Relaxed crystal structures

CuGa5O8 (F-43m), relaxed in r2SCANh:
{"group": "F-43m", "cell": {"a": 8.293}, "sites": [["Cu", "4a", 0, 0, 0], ["Ga", "4c", 0.25, 0.25, 0.25], ["Ga", "16e", 0.6286, 0.6286, 0.6286], ["O", "16e", 0.3832, 0.3832, 0.3832], ["O", "16e", 0.8616, 0.8616, 0.8616]]}
